Relaxed structures from a DFT study of the hcp Ru(0001) / about 10 Å of melt-quenched Ta2N / hcp Ru(0001) junction

They can include metastable forms and reference structures, such as a clean host or a free molecule. Learned potentials proposed many of the starting structures, and made any amorphous part.

One of the parted halves (N18Ru72Ta36), relaxed in r2SCAN with the first 24 atoms held:
126
Lattice="9.3681 0 0 -4.6841 8.113 0 0 0 43" pbc="T T F"
Ru 3.123 0 6.5
Ru 7.807 0 6.5
Ru 0.781 1.352 6.5
Ru 5.465 1.352 6.5
Ru -1.561 2.704 6.5
Ru 3.123 2.704 6.5
Ru 0.781 4.057 6.5
Ru 5.465 4.057 6.5
Ru -1.561 5.409 6.5
Ru 3.123 5.409 6.5
Ru -3.903 6.761 6.5
Ru 0.781 6.761 6.5
Ru 0 0 8.631
Ru 4.684 0 8.631
Ru 2.342 1.352 8.631
Ru 7.026 1.352 8.631
Ru 0 2.704 8.631
Ru 4.684 2.704 8.631
Ru -2.342 4.057 8.631
Ru 2.342 4.057 8.631
Ru 0 5.409 8.631
Ru 4.684 5.409 8.631
Ru -2.342 6.761 8.631
Ru 2.342 6.761 8.631
Ru 5.473 4.052 10.75
Ru 3.114 0.005 10.768
Ru 7.806 0 10.75
Ru 5.459 1.343 10.755
Ru 0.777 1.351 10.763
Ru -1.547 2.704 10.772
Ru 3.106 2.706 10.753
Ru 0.77 4.05 10.774
Ru -1.565 5.413 10.756
Ru 3.121 5.409 10.759
Ru 0.775 6.745 10.757
Ru -3.902 6.767 10.767
Ru 4.661 2.689 12.836
Ru 9.36 0.01 12.911
Ru 2.33 1.357 12.928
Ru 7.014 1.381 12.868
Ru 0.025 2.689 12.909
Ru -2.313 4.056 12.888
Ru 2.315 4.082 12.871
Ru -0.016 5.388 12.913
Ru 4.685 5.394 12.85
Ru -2.34 6.769 12.89
Ru 2.333 6.76 12.857
Ru 0.011 8.078 12.852
Ru 7.757 0 14.897
Ru 3.148 2.802 14.944
Ru 5.522 3.925 14.919
Ru 5.379 1.351 14.989
Ru 3.163 5.471 15.039
Ru 5.422 6.726 14.981
Ru -1.478 8.103 15.01
Ru 0.787 1.276 15.095
Ru -1.493 2.759 15.106
Ru -1.606 5.427 15.079
Ru 0.84 6.633 15.081
Ru 0.71 4.034 15.179
N 1.015 0.877 17.227
Ta 2.997 1.835 17.2
Ta 6.498 2.324 17.173
Ta 5.006 4.946 17.162
Ta 3.991 7.71 17.241
Ta 2.11 4.709 17.315
Ta -2.486 7.288 17.271
Ta 0.486 7.748 17.274
Ta -1.068 4.74 17.473
N 6.96 0.488 17.79
Ta 0.279 2.456 18.191
N 6.444 4.025 18.378
N -0.941 6.632 18.497
N 5.338 6.57 18.523
N 0.702 4.332 18.788
Ta 4.382 2.991 19.192
Ta 0.782 6.173 19.715
Ta 6.932 0.461 19.819
N -0.911 2.049 19.803
Ta 3.755 6 19.796
Ta -2.486 5.875 19.919
Ta 3.758 0.213 19.956
Ta 6.693 3.154 20.305
N 3.134 4.125 20.449
Ta -0.185 3.923 20.676
Ta 2.277 2.195 20.91
N 3.838 7.748 20.961
N 0.791 7.86 21.205
N 1.096 1.035 22.022
Ta -0.815 1.559 21.976
Ta 4.69 4.369 21.97
Ta -3.811 7.099 22.002
Ta 5.172 1.549 22.254
Ta 1.957 4.493 22.352
Ta 2.599 7.043 22.493
Ta -0.209 6.579 22.643
N 3.348 2.726 22.68
N -0.004 4.411 22.737
Ta -2.059 4.305 22.799
Ta 2.591 0.71 23.372
N -1.415 2.463 23.717
N -3.377 7.343 24.122
N 1.259 7.408 24.051
N 5.499 1.943 24.364
N 1.478 2.035 24.576
Ta 4.556 5.979 24.566
Ta 7.343 0.776 24.751
Ta 3.258 3.083 24.817
Ta 0.091 3.515 24.766
Ta -1.868 6.183 25.063
Ta 4.533 0.372 25.211
Ta 6.314 3.515 25.327
Ta 1.646 5.916 25.499
Ta 1.069 0.542 25.909
Ru 3.655 7.223 26.717
Ru 4.047 4.49 26.785
Ru 8.244 1.937 26.869
Ru 1.614 3.471 26.99
Ru -0.803 4.546 26.971
Ru 3.797 1.879 27.236
Ru -3.259 6.077 27.18
Ru 6.201 0.404 27.285
Ru -0.839 7.201 27.296
Ru 6.109 3.267 27.665
Ru 1.256 5.898 27.87
Ru 1.908 0.428 28.118

One of the parted halves (N18Ru72Ta36, net moment 1 μB), relaxed in r2SCAN with the first 24 atoms held:
126
Lattice="9.3681 0 0 -4.6841 8.113 0 0 0 43" pbc="T T F"
Ru 3.123 0 6.5
Ru 7.807 0 6.5
Ru 0.781 1.352 6.5
Ru 5.465 1.352 6.5
Ru -1.561 2.704 6.5
Ru 3.123 2.704 6.5
Ru 0.781 4.057 6.5
Ru 5.465 4.057 6.5
Ru -1.561 5.409 6.5
Ru 3.123 5.409 6.5
Ru -3.903 6.761 6.5
Ru 0.781 6.761 6.5
Ru 0 0 8.631
Ru 4.684 0 8.631
Ru 2.342 1.352 8.631
Ru 7.026 1.352 8.631
Ru 0 2.704 8.631
Ru 4.684 2.704 8.631
Ru -2.342 4.057 8.631
Ru 2.342 4.057 8.631
Ru 0 5.409 8.631
Ru 4.684 5.409 8.631
Ru -2.342 6.761 8.631
Ru 2.342 6.761 8.631
Ru 5.473 4.052 10.75
Ru 3.114 0.005 10.768
Ru 7.805 0 10.75
Ru 5.459 1.343 10.755
Ru 0.777 1.352 10.763
Ru -1.547 2.704 10.772
Ru 3.106 2.706 10.753
Ru 0.769 4.05 10.774
Ru -1.566 5.413 10.756
Ru 3.121 5.409 10.759
Ru 0.774 6.745 10.757
Ru -3.903 6.767 10.767
Ru 4.66 2.69 12.836
Ru 9.359 0.01 12.911
Ru 2.329 1.358 12.928
Ru 7.013 1.381 12.868
Ru 0.024 2.689 12.909
Ru -2.314 4.056 12.887
Ru 2.315 4.082 12.871
Ru -0.017 5.388 12.913
Ru 4.684 5.394 12.85
Ru -2.34 6.769 12.89
Ru 2.332 6.761 12.857
Ru 0.01 8.078 12.852
Ru 7.756 0 14.896
Ru 3.147 2.803 14.945
Ru 5.521 3.926 14.919
Ru 5.378 1.351 14.99
Ru 3.162 5.471 15.04
Ru 5.42 6.726 14.981
Ru -1.479 8.103 15.011
Ru 0.786 1.276 15.095
Ru -1.494 2.759 15.105
Ru -1.607 5.427 15.078
Ru 0.839 6.633 15.082
Ru 0.709 4.034 15.178
N 1.011 0.876 17.226
Ta 2.993 1.834 17.2
Ta 6.496 2.324 17.174
Ta 5.003 4.945 17.162
Ta 3.987 7.708 17.241
Ta 2.106 4.708 17.315
Ta -2.489 7.288 17.272
Ta 0.483 7.748 17.275
Ta -1.07 4.74 17.471
N 6.958 0.488 17.79
Ta 0.275 2.455 18.19
N 6.441 4.025 18.379
N -0.945 6.631 18.497
N 5.334 6.569 18.523
N 0.698 4.332 18.788
Ta 4.378 2.992 19.192
Ta 0.778 6.173 19.715
Ta 6.928 0.46 19.819
N -0.914 2.048 19.802
Ta 3.751 5.999 19.796
Ta -2.49 5.874 19.918
Ta 3.754 0.213 19.954
Ta 6.689 3.152 20.305
N 3.129 4.125 20.45
Ta -0.189 3.922 20.675
Ta 2.274 2.194 20.91
N 3.834 7.746 20.961
N 0.788 7.859 21.205
N 1.092 1.034 22.022
Ta -0.819 1.557 21.976
Ta 4.685 4.368 21.971
Ta -3.815 7.098 22.003
Ta 5.167 1.548 22.254
Ta 1.952 4.492 22.353
Ta 2.594 7.042 22.493
Ta -0.216 6.579 22.64
N 3.344 2.726 22.681
N -0.01 4.411 22.737
Ta -2.064 4.303 22.798
Ta 2.587 0.709 23.373
N -1.418 2.462 23.716
N -3.383 7.343 24.121
N 1.252 7.405 24.052
N 5.496 1.941 24.363
N 1.476 2.033 24.579
Ta 4.55 5.98 24.566
Ta 7.339 0.775 24.752
Ta 3.254 3.085 24.817
Ta 0.088 3.514 24.763
Ta -1.873 6.183 25.063
Ta 4.53 0.371 25.211
Ta 6.31 3.515 25.328
Ta 1.641 5.912 25.493
Ta 1.062 0.541 25.908
Ru 3.637 7.218 26.72
Ru 4.042 4.491 26.786
Ru 8.245 1.935 26.868
Ru 1.61 3.464 26.991
Ru -0.799 4.546 26.964
Ru 3.796 1.875 27.235
Ru -3.263 6.081 27.172
Ru 6.197 0.421 27.291
Ru -0.833 7.197 27.296
Ru 6.1 3.26 27.664
Ru 1.267 5.893 27.88
Ru 1.908 0.429 28.115

One of the parted halves (Ru48), relaxed in r2SCAN with the first 24 atoms held:
48
Lattice="9.3681 0 0 -4.6841 8.113 0 0 0 43" pbc="T T F"
Ru 0.596 1.32 33.765
Ru 5.28 1.32 33.765
Ru 2.938 2.673 33.765
Ru 7.622 2.673 33.765
Ru 0.596 4.025 33.765
Ru 5.28 4.025 33.765
Ru -1.746 5.377 33.765
Ru 2.938 5.377 33.765
Ru 0.596 6.729 33.765
Ru 5.28 6.729 33.765
Ru -1.746 8.081 33.765
Ru 2.938 8.081 33.765
Ru 3.719 1.32 35.896
Ru 8.403 1.32 35.896
Ru 1.377 2.673 35.896
Ru 6.061 2.673 35.896
Ru -0.965 4.025 35.896
Ru 3.719 4.025 35.896
Ru 1.377 5.377 35.896
Ru 6.061 5.377 35.896
Ru -0.965 6.729 35.896
Ru 3.719 6.729 35.896
Ru -3.307 8.081 35.896
Ru 1.377 8.081 35.896
Ru 0.592 1.32 29.583
Ru 5.275 1.32 29.583
Ru 2.934 2.674 29.583
Ru 7.619 2.672 29.582
Ru 0.592 4.024 29.582
Ru 5.276 4.025 29.583
Ru -1.75 5.378 29.583
Ru 2.934 5.377 29.583
Ru 0.592 6.728 29.583
Ru 5.276 6.728 29.583
Ru -1.75 8.082 29.583
Ru 2.935 8.083 29.583
Ru 3.716 1.321 31.633
Ru 8.4 1.321 31.633
Ru 1.374 2.672 31.633
Ru 6.058 2.672 31.633
Ru -0.968 4.025 31.633
Ru 3.716 4.025 31.633
Ru 1.374 5.377 31.633
Ru 6.058 5.377 31.633
Ru -0.968 6.729 31.633
Ru 3.716 6.729 31.633
Ru -3.31 8.081 31.633
Ru 1.374 8.081 31.633
